Computed properties of Ni9Ga3BC2 (P-3m1)

Ni9Ga3BC2 was built from Co3GaC (Pm-3m; itself a constructed crystal) by replacing Co by Ni, then replacing 33.3% of the C by B in an ordered pattern.

r2SCAN: meta-GGA DFT (our DFT code), gave the structure
HSE06: hybrid DFT (our DFT code), relaxed for itself

Computing times, on virtual CPUs of a shared AMD EPYC server
Method | k-points | One run
r2SCAN (our DFT code) | 10×10×7 | 1.9 min on 1 CPU
r2SCAN (VASP) | 10×10×7 | not given
r2SCAN+rVV10 (our DFT code) | 10×10×7 | 75 s on 8 CPUs
HSE06 (our DFT code) | 10×10×7 | 86 s on 16 CPUs
PBEsol+DMFT (w2dynamics) | 8×8×6 | not given
One run is the wall time to compute the 15-atom cell from scratch, at fixed geometry with those k-points, plus any analysis of its bands, orbitals and charges, which differs between methods. DMFT's k-points and times are for primitive cells, which can have fewer atoms, and one run covers its bands and all the iterations of its loop.

A machine-learned potential finds that this structure, once disturbed, distorts and gains at least 41 meV per atom. The properties listed below are for a state with no moment on Ni. The formation energy's elemental references include diamond-cubic C. HSE06 tends to make a metal's bands too wide and its moments too large, so a GGA is often nearer to measurement. The density of states is a broadened average over interpolated bands, and can be 20% or more from the value at the Fermi level itself.

The crystal is trigonal (P-3m1). Its primitive cell in extended XYZ format, in Å:
15
Lattice="0 -3.7527 -3.7527 -3.7527 0 -3.7527 3.769 3.769 -3.769" pbc="T T T"
B -1.874 -1.874 -5.632
C 1.9 1.9 -1.9
C 1.875 1.875 -5.628
Ni 3.736 1.877 -5.63
Ni 0.038 -1.856 -5.65
Ni 0.011 1.887 -5.64
Ni 1.877 3.736 -5.63
Ni -1.856 0.038 -5.65
Ni 1.887 0.011 -5.64
Ni -1.856 -1.856 -7.544
Ni 1.887 1.887 -3.764
Ni 1.877 1.877 -7.489
Ga 0.025 0.025 -0.025
Ga -0.019 -0.019 -3.734
Ga 0.011 0.011 -7.516

At 0 K, the machine-learned potential PET-OMat-S finds it unstable, with imaginary vibration at the zone centre (down to 81i cm⁻¹).

Property | Method and value
Formation energy (eV/atom) | r2SCAN gives −0.116, HSE06 gives −0.136
Volume per atom (Å³) | r2SCAN gives 10.62, HSE06 gives 10.55
Density of states within 0.4 eV of E_F (states/eV per atom) | r2SCAN gives 0.51, HSE06 gives 0.33

It has no band gap in r2SCAN, and the states at the Fermi level are mainly Ni d. It has none in HSE06 either. Dynamical mean-field theory (PBEsol+DMFT in w2dynamics; U = 8.5 eV and J = 0.93 eV on Ni d) describes the paramagnet at 600 K. Such results depend on U and J. The paramagnet is a Fermi liquid. It has a mass enhancement of 1.2 and no large unscreened d moment.